Relaxed crystal structures

VReO4 (Cmmm), relaxed in r2SCAN:
{"group": "Cmmm", "cell": {"a": 6.543, "b": 6.698, "c": 2.85}, "sites": [["V", "2a", 0, 0, 0], ["Re", "2c", 0.5, 0, 0.5], ["O", "4h", 0.2044, 0, 0.5], ["O", "4i", 0, 0.2898, 0]]}
